Relaxed structures from a DFT study of these cases:
- an N dangling bond (backed by two Si) with added H near the interface of nitrided SiO2 on Si(110)
- an N dangling bond (backed by two Si) near the interface of nitrided SiO2 on Si(110)

They can include metastable forms and reference structures, such as a clean host or a free molecule. Learned potentials proposed many of the starting structures, and made any amorphous part.

A periodic cell (H5N8O68Si155, net moment 1 μB), relaxed in r2SCAN:
236
Lattice="10.8886 0 0 0 11.5491 0 -0.726 -0.4287 31.4864" pbc="T T T"
Si 1.31 7.787 0.539
Si 2.529 5.668 0.674
Si 7.818 1.777 0.86
Si 7.998 5.403 0.924
Si 6.707 7.412 0.869
Si 2.784 9.552 0.887
Si 6.583 11.33 0.917
Si 1.223 11.364 0.919
Si 7.95 9.402 1.018
Si 2.398 1.883 1.062
Si 1.129 3.83 1.074
Si 6.504 3.663 1.18
Si 10.783 7.61 2.589
Si 9.349 1.779 2.718
Si 3.823 5.687 2.722
Si 9.371 5.697 2.787
Si 5.319 7.5 2.797
Si 10.738 11.402 2.845
Si 3.806 1.723 2.943
Si 10.634 3.748 2.904
Si 3.987 9.458 2.866
Si 9.352 9.486 2.883
Si 5.264 11.407 2.869
Si 5.09 3.7 2.975
Si 1.152 7.586 4.634
Si 7.972 1.8 4.679
Si 2.494 5.661 4.675
Si 7.983 5.669 4.715
Si 2.535 9.48 4.73
Si 1.165 3.715 4.768
Si 6.611 3.738 4.763
Si 6.619 7.566 4.752
Si 7.982 9.482 4.794
Si 1.159 11.399 4.795
Si 6.642 11.421 4.766
Si 2.491 1.771 4.856
Si 9.324 1.805 6.629
Si 3.874 5.66 6.616
Si 10.692 7.583 6.608
Si 3.9 1.804 6.729
Si 5.255 3.738 6.689
Si 10.688 3.728 6.68
Si 9.332 5.658 6.658
Si 5.244 7.574 6.661
Si 3.885 9.501 6.664
Si 9.321 9.495 6.717
Si 5.258 11.423 6.687
Si 10.675 11.415 6.695
Si 1.162 -0.113 8.606
Si 6.609 -0.117 8.622
Si 2.525 1.806 8.64
Si 7.963 1.81 8.566
Si 1.166 3.733 8.594
Si 6.611 3.742 8.604
Si 2.518 5.659 8.553
Si 7.971 5.663 8.595
Si 1.158 7.582 8.552
Si 6.601 7.579 8.589
Si 2.514 9.507 8.583
Si 7.957 9.501 8.635
Si -0.202 -0.113 10.529
Si 9.327 1.813 10.499
Si -0.197 3.737 10.506
Si 5.239 3.742 10.513
Si 3.871 5.663 10.483
Si 9.327 5.664 10.524
Si -0.198 7.59 10.502
Si 5.232 7.589 10.503
Si 3.871 9.513 10.511
Si 5.239 -0.118 10.556
Si 3.883 1.812 10.566
Si 9.324 9.513 10.554
Si 7.951 1.805 12.418
Si 1.157 3.734 12.425
Si 6.602 3.736 12.422
Si 2.511 5.671 12.408
Si 7.951 5.675 12.448
Si 1.151 7.6 12.442
Si 6.597 7.603 12.422
Si 2.52 9.523 12.442
Si 1.155 -0.107 12.456
Si 6.596 -0.11 12.496
Si 2.523 1.804 12.496
Si 7.963 9.518 12.49
Si -0.274 3.729 14.291
Si 5.215 3.724 14.319
Si 3.906 5.674 14.303
Si 5.25 7.618 14.345
Si -0.217 -0.106 14.371
Si 3.871 1.791 14.448
Si 9.281 1.789 14.352
Si 9.304 5.675 14.388
Si -0.216 7.603 14.382
Si 9.32 9.53 14.431
Si 3.902 9.55 14.355
Si 5.284 -0.107 14.478
Si 1.099 3.749 16.157
Si 6.568 3.705 16.214
Si 2.48 5.64 16.154
Si 1.253 7.627 16.226
Si 6.675 7.645 16.223
Si 1.07 -0.12 16.341
Si 2.408 1.826 16.328
Si 7.936 1.806 16.297
Si 7.898 5.652 16.299
Si 2.538 9.58 16.259
Si 8.06 9.533 16.442
Si 6.598 -0.148 16.496
Si 3.912 5.652 17.966
Si 5.217 7.571 18.003
Si 5.209 3.725 18.106
Si -0.185 3.799 18.084
Si 9.394 5.722 18.092
Si 9.305 1.894 18.199
Si -0.036 7.522 18.15
Si 3.791 9.392 18.242
Si -0.277 -0.046 18.323
Si 3.719 1.795 18.273
Si 5.068 -0.083 18.386
Si 9.454 9.408 18.417
O 0.92 3.991 19.314
O 6.303 4.023 19.346
H 8.44 1.959 19.414
O 3.182 5.845 19.437
O 2.74 8.897 19.435
O 5.958 7.459 19.472
O 0.686 0.263 19.626
O 9.017 5.965 19.715
N 0.617 7.093 19.765
O 8.607 9.101 19.816
O 5.588 0.41 19.937
N 3.123 1.437 19.946
Si 1.822 8.076 20.509
Si 1.614 1.075 20.661
Si 10.242 6.367 20.742
Si 4.575 1.309 20.885
Si 1.014 3.939 20.934
Si 5.966 4.063 20.936
Si 3.415 5.701 21.034
Si 5.89 7.166 21.052
O 4.929 2.863 21.171
O 0.85 2.371 21.305
N 5.159 5.579 21.348
Si 8.513 8.503 21.327
O 1.069 9.262 21.33
O 2.478 4.445 21.461
N -0.261 4.908 21.607
O 7.386 7.366 21.566
N 2.779 7.18 21.69
O 9.805 7.596 21.723
O 7.298 3.596 21.756
O 5.09 8.347 21.842
O 1.917 0.141 21.941
O 8.255 9.782 22.276
O 4.608 0.691 22.381
O 8.184 0.927 22.409
Si 1.632 10.217 22.492
Si 3.762 8.161 22.748
Si 7.762 2.46 22.843
O 3.009 9.56 23.046
Si 9.993 4.523 23.171
Si 7.981 11.052 23.217
O 9.144 3.132 23.4
O 0.539 10.324 23.648
O 8.998 5.692 23.686
Si 5.45 0.811 23.757
O 6.429 2.152 23.793
O 6.467 11.088 23.829
O 0.483 4.462 24.054
O 4.221 7.601 24.205
O 6.764 6.911 24.549
O 8.98 10.9 24.481
Si -0.388 10.602 24.918
O 4.343 0.761 24.97
Si 8.154 6.179 24.982
O 0.819 6.843 25.344
Si 5.312 7.027 25.251
Si 0.947 5.21 25.397
O 0.074 0.387 25.719
O 4.813 5.56 25.662
H 1.026 0.485 25.846
H 7.825 5.04 25.848
O 9.06 7.267 25.762
O 2.395 4.636 25.872
O -0.235 9.296 25.87
Si -0.333 7.712 26.151
Si 4.024 0.08 26.406
O -0.257 4.841 26.441
O 4.588 10.135 26.395
Si 3.859 4.719 26.621
O 5.461 7.81 26.677
O 2.437 -0.043 26.896
O 4.729 3.353 26.853
Si 5.457 9.238 27.412
O -0.34 2.531 27.541
O 6.985 9.81 27.501
O 8.897 0.264 27.573
O 4.833 0.867 27.559
O -0.125 7.433 27.736
Si -0.167 4.116 27.849
Si 4.966 2.369 28.125
O 3.629 5.382 28.086
Si 10.027 1.204 28.232
Si 1.745 10.988 28.32
O 1.331 9.43 28.422
Si 8.077 10.617 28.351
O 1.236 4.455 28.524
O 0.45 0.374 28.694
O 9.531 4.508 28.876
O 4.76 9.252 28.895
O 6.386 2.335 28.959
Si 0.758 7.988 28.969
O 9.208 9.65 28.969
O 3.746 2.762 29.085
Si 2.4 5.402 29.148
O 1.965 6.951 29.247
O 2.934 11.143 29.413
O 7.323 -0.117 29.534
O 8.939 2.018 29.516
Si 7.325 1.44 29.973
Si 3.956 10.043 30.082
Si 9.224 3.656 30.206
N -0.111 8.031 30.463
Si 9.63 9.31 30.511
H 2.862 1.045 30.565
Si 3.474 3.188 30.628
N 2.703 4.743 30.697
O 8.038 4.371 30.994
O 3.069 9.077 31.027
O 4.943 10.91 31.009
O -0.402 3.306 31.089
H 5.109 7.04 31.144
N 2.643 1.824 31.177
O 8.266 8.885 31.225
O -0.606 10.66 31.162
O 4.934 3.391 31.265

A periodic cell (H5N8O68Si155, net moment 1 μB), relaxed in r2SCAN:
236
Lattice="10.8886 0 0 0 11.5491 0 -0.726 -0.4287 31.4864" pbc="T T T"
Si 1.302 7.75 0.549
Si 2.519 5.623 0.693
Si 7.739 1.744 0.865
Si 7.946 5.478 0.939
Si 6.659 7.459 0.916
Si 2.784 9.511 0.889
Si 6.539 11.305 0.948
Si 7.95 9.417 1.035
Si 1.224 11.329 0.963
Si 2.338 1.862 1.077
Si 1.067 3.833 1.081
Si 6.482 3.671 1.153
Si 10.761 7.583 2.606
Si 9.309 1.753 2.699
Si 3.812 5.682 2.733
Si 9.331 5.684 2.812
Si 5.287 7.507 2.841
Si 3.772 1.739 2.947
Si 10.591 3.724 2.924
Si 3.947 9.443 2.892
Si 9.343 9.463 2.9
Si 5.202 11.397 2.876
Si 10.711 11.383 2.865
Si 5.083 3.704 2.971
Si 1.127 7.565 4.646
Si 7.957 1.786 4.674
Si 2.474 5.645 4.684
Si 7.961 5.659 4.748
Si 2.5 9.464 4.749
Si 1.135 3.703 4.783
Si 6.595 3.725 4.769
Si 6.599 7.557 4.78
Si 7.959 9.473 4.801
Si 1.139 11.393 4.808
Si 6.613 11.414 4.758
Si 2.473 1.767 4.87
Si 9.31 1.798 6.627
Si 3.862 5.65 6.617
Si 10.67 7.573 6.618
Si 3.889 1.799 6.734
Si 5.243 3.73 6.693
Si 10.672 3.72 6.694
Si 9.318 5.649 6.675
Si 5.224 7.568 6.682
Si 3.872 9.498 6.672
Si 9.308 9.493 6.721
Si 5.244 11.417 6.69
Si 10.66 11.411 6.709
Si 1.157 -0.111 8.611
Si 2.521 1.807 8.647
Si 7.956 1.805 8.568
Si 1.162 3.734 8.595
Si 6.605 3.74 8.601
Si 2.511 5.66 8.555
Si 7.961 5.663 8.607
Si 1.153 7.587 8.552
Si 6.593 7.582 8.599
Si 2.51 9.511 8.594
Si 7.952 9.502 8.641
Si 6.601 11.43 8.618
Si -0.199 -0.106 10.533
Si 9.334 1.82 10.493
Si -0.196 3.742 10.509
Si 5.239 3.748 10.512
Si 3.877 5.672 10.478
Si 9.335 5.674 10.525
Si -0.194 7.599 10.503
Si 5.233 7.596 10.513
Si 3.877 9.521 10.512
Si 5.242 -0.111 10.555
Si 3.891 1.819 10.563
Si 9.331 9.522 10.551
Si 7.965 1.822 12.413
Si 1.17 3.748 12.418
Si 6.615 3.752 12.411
Si 2.523 5.683 12.404
Si 7.962 5.69 12.448
Si 1.164 7.612 12.434
Si 6.608 7.619 12.422
Si 2.532 9.534 12.446
Si 1.169 -0.093 12.452
Si 6.612 -0.094 12.485
Si 2.536 1.817 12.492
Si 7.976 9.531 12.488
Si 9.303 1.81 14.342
Si 5.237 3.744 14.308
Si -0.257 3.751 14.281
Si 3.929 5.694 14.292
Si 5.269 7.637 14.348
Si -0.199 -0.087 14.367
Si 3.898 1.81 14.434
Si 9.322 5.697 14.378
Si -0.198 7.621 14.374
Si 9.342 9.549 14.421
Si 3.924 9.571 14.354
Si 5.307 -0.089 14.465
Si 1.128 3.771 16.138
Si 2.509 5.662 16.143
Si 6.598 3.728 16.198
Si 1.282 7.648 16.21
Si 6.696 7.667 16.226
Si 1.093 -0.099 16.33
Si 2.431 1.846 16.307
Si 7.965 1.826 16.29
Si 7.926 5.675 16.295
Si 2.561 9.602 16.259
Si 8.088 9.549 16.431
Si 6.631 -0.13 16.47
Si 3.938 5.676 17.956
Si 5.237 7.599 18.008
Si 5.232 3.746 18.081
Si -0.147 3.812 18.066
Si 9.435 5.739 18.076
Si 0.005 7.541 18.137
Si 3.753 1.812 18.235
Si 9.338 1.913 18.192
Si 3.807 9.419 18.244
Si 5.103 -0.067 18.342
Si -0.247 -0.032 18.312
Si 9.489 9.421 18.395
O 0.97 3.997 19.293
O 6.325 4.034 19.327
H 8.479 1.986 19.41
O 3.211 5.868 19.432
O 5.967 7.495 19.487
O 2.766 8.956 19.471
O 0.721 0.255 19.625
O 9.06 5.977 19.704
N 0.66 7.121 19.763
O 8.653 9.101 19.806
O 5.642 0.435 19.887
N 3.165 1.443 19.915
Si 1.857 8.098 20.523
Si 1.662 1.079 20.633
Si 10.292 6.363 20.723
Si 4.623 1.315 20.838
Si 1.063 3.938 20.91
Si 5.991 4.072 20.913
Si 3.45 5.714 21.023
Si 5.93 7.168 21.057
O 4.968 2.862 21.167
O 0.9 2.371 21.289
N 5.193 5.583 21.34
Si 8.573 8.482 21.302
O 1.102 9.259 21.402
O 2.519 4.453 21.451
N -0.22 4.897 21.579
O 7.434 7.365 21.552
O 7.332 3.614 21.728
N 2.822 7.193 21.693
O 9.856 7.578 21.723
O 1.979 0.154 21.923
O 5.155 8.329 21.899
O 4.668 0.657 22.319
O 8.21 0.926 22.298
O 8.376 9.76 22.278
Si 1.734 10.24 22.499
Si 7.793 2.453 22.778
Si 3.808 8.145 22.769
Si 10.011 4.496 23.125
O 3.098 9.573 23.053
Si 8.044 11.069 23.125
O 9.184 3.088 23.35
O 8.988 5.646 23.628
Si 5.511 0.768 23.687
O 6.479 2.114 23.742
O 0.72 10.416 23.745
O 6.55 11.058 23.763
O 0.472 4.437 24.04
O 4.208 7.572 24.24
O 9.087 11.029 24.39
O 6.721 6.796 24.48
O 4.41 0.655 24.895
Si 8.12 6.094 24.919
Si -0.379 10.515 24.866
Si 5.309 6.952 25.254
Si 0.904 5.151 25.411
O 0.752 6.788 25.382
O 4.784 5.501 25.678
O 8.986 7.215 25.704
O 0.194 0.287 25.846
O 2.364 4.601 25.841
H 7.824 4.942 25.78
O -0.311 9.238 25.822
H 1.202 0.178 25.97
Si -0.425 7.638 26.154
Si 4.11 -0.057 26.31
O 4.762 10.043 26.364
O -0.272 4.725 26.451
Si 3.807 4.662 26.618
O 2.495 -0.337 26.698
O 5.556 7.712 26.678
O 4.62 3.266 26.822
O 8.981 0.096 27.334
Si -0.47 0.79 27.381
Si 5.567 9.134 27.429
O 4.727 0.799 27.509
O -0.44 2.365 27.458
O 7.078 9.714 27.556
O -0.289 7.419 27.743
Si -0.209 3.939 27.843
Si 4.835 2.294 28.107
O 3.563 5.3 28.088
Si 1.889 10.719 28.199
O 1.445 9.185 28.348
Si 8.153 10.625 28.331
O 0.608 0.145 28.384
O 1.246 4.166 28.468
O 9.563 4.504 28.849
O 4.823 9.123 28.888
O 6.199 2.288 28.966
Si 0.676 7.855 28.966
O 9.288 9.69 28.987
O 3.611 2.675 29.067
Si 2.312 5.205 29.13
O 1.772 6.715 29.215
O 3.023 10.996 29.298
O 7.41 -0.01 29.416
O 8.608 2.335 29.75
Si 7.239 1.511 29.984
Si 4.014 9.926 30.069
Si 9.112 3.796 30.242
N -0.133 8.005 30.476
Si 9.64 9.319 30.534
H 2.783 0.93 30.569
Si 3.415 3.083 30.63
N 2.626 4.627 30.702
O 8.042 4.732 30.996
O 3.071 9.018 31.017
O 4.981 10.822 30.981
O -0.496 3.485 31.144
N 2.611 1.711 31.191
H 5.064 7.069 31.188
O 8.247 8.929 31.219
O -0.572 10.646 31.186
O 4.875 3.328 31.251

A periodic cell (H5N8O68Si155, charge -1), relaxed in r2SCAN:
236
Lattice="10.8886 0 0 0 11.5491 0 -0.726 -0.4287 31.4864" pbc="T T T"
Si 1.339 7.792 0.523
Si 2.552 5.662 0.693
Si 7.775 1.776 0.824
Si 2.853 9.542 0.842
Si 6.551 11.366 0.919
Si 2.358 1.908 1.043
Si 7.973 5.604 0.985
Si 6.658 7.544 0.962
Si 7.971 9.487 1.016
Si 1.275 11.355 0.953
Si 6.559 3.727 1.125
Si 1.086 3.891 1.083
Si 10.803 7.634 2.604
Si 9.33 1.785 2.673
Si 3.85 5.728 2.734
Si 3.793 1.807 2.93
Si 5.139 3.759 2.947
Si 10.612 3.758 2.928
Si 9.369 5.736 2.853
Si 5.291 7.576 2.872
Si 3.951 9.505 2.892
Si 9.377 9.512 2.885
Si 10.756 11.43 2.863
Si 5.214 11.453 2.856
Si 7.989 1.815 4.656
Si 2.498 5.681 4.678
Si 1.147 7.602 4.65
Si 6.625 11.453 4.74
Si 1.151 3.739 4.788
Si 6.622 3.753 4.765
Si 7.983 5.695 4.766
Si 6.622 7.596 4.793
Si 2.514 9.509 4.75
Si 7.984 9.517 4.785
Si 1.159 11.439 4.815
Si 2.501 1.812 4.861
Si 9.319 1.819 6.627
Si 3.875 5.663 6.617
Si 10.684 7.595 6.617
Si 3.902 1.816 6.734
Si 5.261 3.747 6.686
Si 10.684 3.742 6.697
Si 9.329 5.668 6.692
Si 5.236 7.59 6.685
Si 3.881 9.516 6.672
Si 9.319 9.513 6.713
Si 5.258 11.435 6.677
Si 10.673 11.438 6.71
Si 1.157 -0.111 8.62
Si 6.6 -0.118 8.619
Si 2.528 1.809 8.646
Si 7.96 1.81 8.569
Si 1.163 3.732 8.603
Si 6.605 3.74 8.608
Si 2.519 5.661 8.555
Si 7.967 5.665 8.616
Si 1.155 7.586 8.557
Si 6.594 7.582 8.61
Si 2.516 9.513 8.591
Si 7.958 9.505 8.633
Si -0.204 -0.121 10.538
Si 9.324 1.802 10.499
Si -0.2 3.727 10.515
Si 5.234 3.733 10.517
Si 3.867 5.656 10.489
Si 9.328 5.657 10.54
Si -0.198 7.584 10.507
Si 5.227 7.582 10.52
Si 3.867 9.505 10.52
Si 5.236 -0.125 10.555
Si 3.88 1.802 10.571
Si 9.322 9.504 10.555
Si 7.95 1.789 12.417
Si 1.155 3.715 12.434
Si 6.599 3.718 12.424
Si 2.51 5.653 12.415
Si 1.149 7.58 12.447
Si 6.59 7.584 12.436
Si 1.152 -0.125 12.464
Si 6.593 -0.128 12.492
Si 2.523 1.786 12.5
Si 7.949 5.659 12.459
Si 2.519 9.505 12.45
Si 7.96 9.499 12.487
Si -0.279 3.705 14.293
Si 5.216 3.696 14.319
Si 3.907 5.645 14.308
Si -0.223 -0.132 14.373
Si 3.871 1.764 14.448
Si 9.277 1.765 14.354
Si 9.301 5.65 14.391
Si -0.217 7.577 14.384
Si 5.248 7.591 14.36
Si 3.901 9.526 14.361
Si 9.318 9.503 14.42
Si 5.285 -0.134 14.473
Si 1.096 3.717 16.154
Si 6.566 3.675 16.213
Si 2.482 5.605 16.155
Si 1.261 7.593 16.219
Si 6.678 7.61 16.235
Si 1.06 -0.152 16.34
Si 2.398 1.794 16.317
Si 7.935 1.776 16.298
Si 7.903 5.619 16.303
Si 2.534 9.553 16.258
Si 8.065 9.498 16.425
Si 6.602 -0.183 16.482
Si 3.908 5.616 17.974
Si 5.213 7.537 18.012
Si 5.202 3.689 18.101
Si -0.178 3.754 18.087
Si 9.411 5.681 18.085
Si 9.304 1.855 18.2
Si -0.008 7.474 18.151
Si 3.79 9.355 18.236
Si -0.286 -0.092 18.325
Si 3.704 1.757 18.256
Si 5.061 -0.115 18.352
Si 9.466 9.349 18.388
O 0.931 3.949 19.305
O 6.307 3.999 19.32
H 8.432 1.927 19.408
O 3.187 5.803 19.441
O 2.753 8.843 19.422
O 5.917 7.437 19.49
O 0.682 0.214 19.614
O 9.035 5.918 19.698
O 8.592 8.99 19.741
N 0.639 7.046 19.757
O 5.6 0.395 19.878
N 3.114 1.377 19.913
Si 1.842 8.032 20.521
Si 1.612 1.016 20.662
Si 10.258 6.315 20.738
Si 4.576 1.272 20.843
Si 1.017 3.893 20.935
Si 5.972 4.019 20.919
Si 3.421 5.657 21.046
O 4.911 2.832 21.105
Si 5.884 7.12 21.073
O 0.852 2.322 21.281
N 5.163 5.527 21.341
Si 8.513 8.44 21.279
O 1.084 9.223 21.31
O 2.483 4.397 21.451
O 7.398 7.295 21.529
N -0.259 4.858 21.593
O 7.301 3.528 21.713
N 2.8 7.139 21.7
O 9.815 7.558 21.689
O 1.908 0.085 21.932
O 5.104 8.291 21.885
O 8.243 9.756 22.143
O 4.602 0.639 22.311
O 8.215 0.877 22.354
Si 1.609 10.168 22.512
Si 7.772 2.393 22.811
Si 3.771 8.124 22.797
O 3.001 9.519 23.042
Si 7.99 10.987 23.145
Si 9.982 4.48 23.171
O 9.141 3.082 23.366
O 8.964 5.646 23.634
O 0.481 10.228 23.615
Si 5.452 0.73 23.692
O 6.428 2.076 23.727
O 6.462 11.008 23.695
O 0.454 4.441 24.053
O 4.228 7.606 24.263
O 8.952 10.762 24.399
O 6.725 6.81 24.482
O 4.346 0.65 24.872
Si 8.126 6.122 24.946
Si -0.414 10.563 24.92
Si 5.342 7.022 25.302
Si 0.885 5.131 25.449
O 0.736 6.766 25.406
O 0.107 0.363 25.576
O 9 7.24 25.706
O 2.378 4.636 25.825
H 7.827 4.973 25.808
O 4.784 5.597 25.763
O -0.248 9.251 25.869
Si -0.408 7.678 26.169
Si 4.092 -0.107 26.289
O 5.053 10.166 26.282
O -0.272 4.669 26.477
Si 3.791 4.707 26.637
O 5.669 7.807 26.691
O 2.62 10.888 26.694
H 1.178 1.871 26.815
O 4.635 3.33 26.83
Si -0.074 1.039 27.107
O 9.236 0.151 27.228
Si 5.753 9.26 27.41
O 4.603 0.836 27.482
O 7.251 9.811 27.607
O 10.069 2.413 27.75
O -0.289 7.403 27.76
Si -0.287 3.914 27.901
Si 4.798 2.303 28.072
O 3.501 5.328 28.108
Si 1.892 10.68 28.148
Si 8.421 10.781 28.219
O 0.644 0.096 28.304
O 1.507 9.129 28.447
O 1.198 4.128 28.52
O 4.918 9.249 28.843
O 6.16 2.238 28.936
O 9.606 4.731 28.911
Si 0.661 7.851 28.98
O 9.406 9.727 28.987
O 3.625 2.74 29.078
Si 2.251 5.179 29.14
O 1.699 6.672 29.323
O 2.991 11.008 29.328
O 7.689 0.121 29.384
Si 7.28 1.577 29.926
O 8.431 2.676 29.928
Si 4.06 9.999 30.015
Si 9.111 4.067 30.288
H 2.756 0.98 30.521
N -0.141 8.026 30.518
Si 9.656 9.364 30.521
Si 3.461 3.116 30.633
N 2.634 4.634 30.73
O 3.205 9.052 31.048
O 5.029 10.898 30.953
O 8.138 5.091 31.08
N 2.707 1.719 31.22
O -0.52 3.654 31.204
H 5.07 7.106 31.233
O 8.248 8.981 31.208
O 4.919 3.405 31.257
O -0.581 10.664 31.263

A periodic cell (H5N8O68Si155, charge -1), relaxed in r2SCAN:
236
Lattice="10.8886 0 0 0 11.5491 0 -0.726 -0.4287 31.4864" pbc="T T T"
Si 1.324 7.785 0.499
Si 2.526 5.657 0.635
Si 7.733 1.793 0.865
Si 7.95 5.52 0.926
Si 6.662 7.502 0.911
Si 2.801 9.548 0.867
Si 6.536 11.353 0.911
Si 7.953 9.46 1.008
Si 1.234 11.358 0.963
Si 2.339 1.901 1.059
Si 6.476 3.715 1.145
Si 1.076 3.876 1.081
Si 10.775 7.625 2.579
Si 9.308 1.795 2.689
Si 3.813 5.722 2.705
Si 9.338 5.727 2.808
Si 5.29 7.546 2.835
Si 3.784 1.778 2.931
Si 10.597 3.766 2.924
Si 3.95 9.484 2.884
Si 9.347 9.503 2.884
Si 5.215 11.433 2.86
Si 10.715 11.428 2.862
Si 5.087 3.75 2.97
Si 1.123 7.597 4.633
Si 7.968 1.817 4.665
Si 2.48 5.682 4.664
Si 7.967 5.691 4.74
Si 2.502 9.497 4.738
Si 6.617 11.445 4.746
Si 1.14 3.736 4.78
Si 6.599 3.753 4.764
Si 6.601 7.586 4.776
Si 7.966 9.504 4.788
Si 1.14 11.428 4.805
Si 2.481 1.8 4.853
Si 9.309 1.817 6.627
Si 3.858 5.664 6.607
Si 10.672 7.592 6.609
Si 3.887 1.814 6.727
Si 5.244 3.747 6.686
Si 10.675 3.741 6.691
Si 9.316 5.665 6.671
Si 5.223 7.587 6.675
Si 3.866 9.512 6.666
Si 9.306 9.507 6.713
Si 5.243 11.432 6.677
Si 10.66 11.431 6.705
Si 2.51 5.663 8.55
Si 1.147 -0.111 8.615
Si 6.591 -0.118 8.616
Si 2.518 1.81 8.642
Si 7.952 1.811 8.568
Si 1.154 3.734 8.599
Si 6.596 3.742 8.604
Si 7.959 5.666 8.602
Si 1.146 7.587 8.551
Si 6.584 7.582 8.601
Si 2.506 9.513 8.589
Si 7.948 9.505 8.633
Si -0.209 -0.117 10.536
Si 9.318 1.806 10.498
Si -0.205 3.732 10.512
Si 5.229 3.738 10.515
Si 3.862 5.66 10.485
Si 9.322 5.662 10.53
Si -0.203 7.588 10.504
Si 5.223 7.586 10.516
Si 3.862 9.509 10.517
Si 5.231 -0.121 10.553
Si 3.875 1.807 10.566
Si 9.316 9.508 10.554
Si 7.948 1.797 12.418
Si 1.153 3.723 12.431
Si 6.598 3.727 12.421
Si 2.51 5.661 12.414
Si 1.148 7.587 12.443
Si 6.588 7.592 12.435
Si 1.152 -0.118 12.46
Si 6.592 -0.12 12.489
Si 2.522 1.795 12.497
Si 7.948 5.667 12.453
Si 2.519 9.512 12.452
Si 7.959 9.507 12.488
Si -0.276 3.717 14.293
Si 5.221 3.708 14.319
Si 3.909 5.656 14.309
Si -0.22 -0.12 14.371
Si 3.874 1.776 14.445
Si 9.28 1.776 14.353
Si 9.303 5.663 14.385
Si -0.212 7.588 14.383
Si 5.251 7.602 14.365
Si 3.904 9.536 14.365
Si 9.322 9.512 14.421
Si 5.287 -0.123 14.471
Si 1.1 3.731 16.154
Si 6.582 3.691 16.208
Si 2.487 5.619 16.159
Si 1.266 7.609 16.22
Si 6.677 7.625 16.247
Si 1.068 -0.135 16.335
Si 2.41 1.811 16.317
Si 7.945 1.786 16.301
Si 7.914 5.637 16.302
Si 2.537 9.568 16.264
Si 8.073 9.509 16.43
Si 6.611 -0.174 16.476
Si 3.916 5.631 17.978
Si 5.206 7.56 18.026
Si 5.224 3.713 18.096
Si -0.167 3.769 18.094
Si 9.429 5.705 18.082
Si 3.74 1.782 18.243
Si 9.316 1.869 18.205
Si 0.005 7.503 18.158
Si -0.266 -0.073 18.325
Si 5.077 -0.104 18.344
Si 3.779 9.379 18.256
Si 9.475 9.374 18.398
O 0.956 3.938 19.299
O 6.327 4.014 19.316
H 8.441 1.937 19.409
O 3.197 5.811 19.444
O 5.902 7.471 19.506
O 2.746 8.892 19.458
O 0.726 0.216 19.601
O 9.036 5.964 19.684
N 0.651 7.082 19.764
O 8.608 9.04 19.762
O 5.632 0.402 19.864
N 3.163 1.406 19.895
Si 1.667 1.027 20.636
Si 1.85 8.052 20.556
Si 10.265 6.33 20.732
Si 4.619 1.278 20.842
Si 1.027 3.892 20.936
Si 6.001 4.029 20.919
Si 3.433 5.656 21.049
O 4.944 2.838 21.11
Si 5.893 7.132 21.088
O 0.887 2.31 21.275
N 5.182 5.532 21.339
Si 8.528 8.463 21.293
O 2.498 4.393 21.442
O 1.105 9.222 21.404
O 7.412 7.32 21.517
N -0.265 4.858 21.55
O 7.337 3.529 21.695
N 2.816 7.138 21.704
O 9.829 7.575 21.686
O 2.058 0.07 21.861
O 5.118 8.281 21.93
O 8.272 9.767 22.184
O 4.694 0.635 22.311
O 8.268 0.89 22.398
Si 1.708 10.206 22.535
Si 7.819 2.423 22.819
Si 3.784 8.078 22.839
O 3.046 9.493 23.11
Si 10.012 4.529 23.168
Si 8.051 11.003 23.189
O 9.172 3.118 23.374
O 8.957 5.679 23.588
Si 5.514 0.763 23.707
O 6.472 2.114 23.736
O 0.638 10.501 23.665
O 6.536 11.049 23.78
O 0.499 4.513 23.969
O 4.238 7.488 24.276
O 9.049 10.759 24.424
O 6.812 6.982 24.479
O 4.395 0.703 24.884
Si 8.2 6.227 24.92
Si -0.319 10.562 24.946
Si 5.416 6.994 25.293
O 0.84 6.652 25.418
Si 0.99 4.866 25.504
O 9.102 7.359 25.619
O 2.664 4.998 25.684
O 0.016 0.366 25.784
H 7.847 5.117 25.806
O 5.137 5.508 25.808
O -0.06 9.223 25.809
H 1.156 3.403 25.932
Si -0.259 7.605 26.099
Si 4.106 -0.033 26.3
O 4.898 10.13 26.281
O -0.464 4.896 26.442
Si 3.95 4.764 26.595
O 5.567 7.788 26.713
O 2.577 11.139 26.724
O 4.662 3.303 26.83
Si -0.468 0.851 27.249
O 8.933 0.202 27.412
Si 5.588 9.226 27.416
O 4.745 0.823 27.504
O -0.535 2.422 27.518
O 7.096 9.756 27.638
Si -0.259 4.006 27.749
O -0.242 7.455 27.733
Si 4.837 2.316 28.087
O 3.635 5.319 28.111
Si 1.859 10.795 28.152
O 0.58 0.207 28.324
O 1.212 4.297 28.388
O 1.47 9.252 28.426
Si 8.179 10.693 28.36
O 9.58 4.564 28.874
Si 0.714 7.896 28.931
O 4.776 9.258 28.853
O 6.18 2.3 29.004
O 9.308 9.733 29.005
O 3.611 2.689 29.059
Si 2.319 5.263 29.057
O 1.836 6.787 29.254
O 2.937 11.102 29.349
O 7.431 -0.004 29.519
O 8.591 2.389 29.812
Si 7.242 1.538 29.982
Si 3.971 10.042 30.033
Si 9.123 3.853 30.228
H 2.692 0.992 30.509
N -0.111 8.03 30.473
Si 9.659 9.336 30.522
Si 3.4 3.12 30.597
N 2.597 4.653 30.659
O 8.057 4.797 31.011
O 3.11 9.091 31.04
O 4.957 10.909 30.978
N 2.614 1.744 31.19
O -0.519 3.535 31.188
H 5.051 7.108 31.198
O 8.278 8.92 31.236
O -0.587 10.658 31.234
O 4.836 3.389 31.279
